Relaxed crystal structures

CrPt6Ga (Fm-3m), relaxed in PBE:
{"group": "Fm-3m", "cell": {"a": 7.856}, "sites": [["Cr", "4a", 0, 0, 0], ["Ga", "4b", 0.5, 0.5, 0.5], ["Pt", "24d", 0, 0.25, 0.25]]}
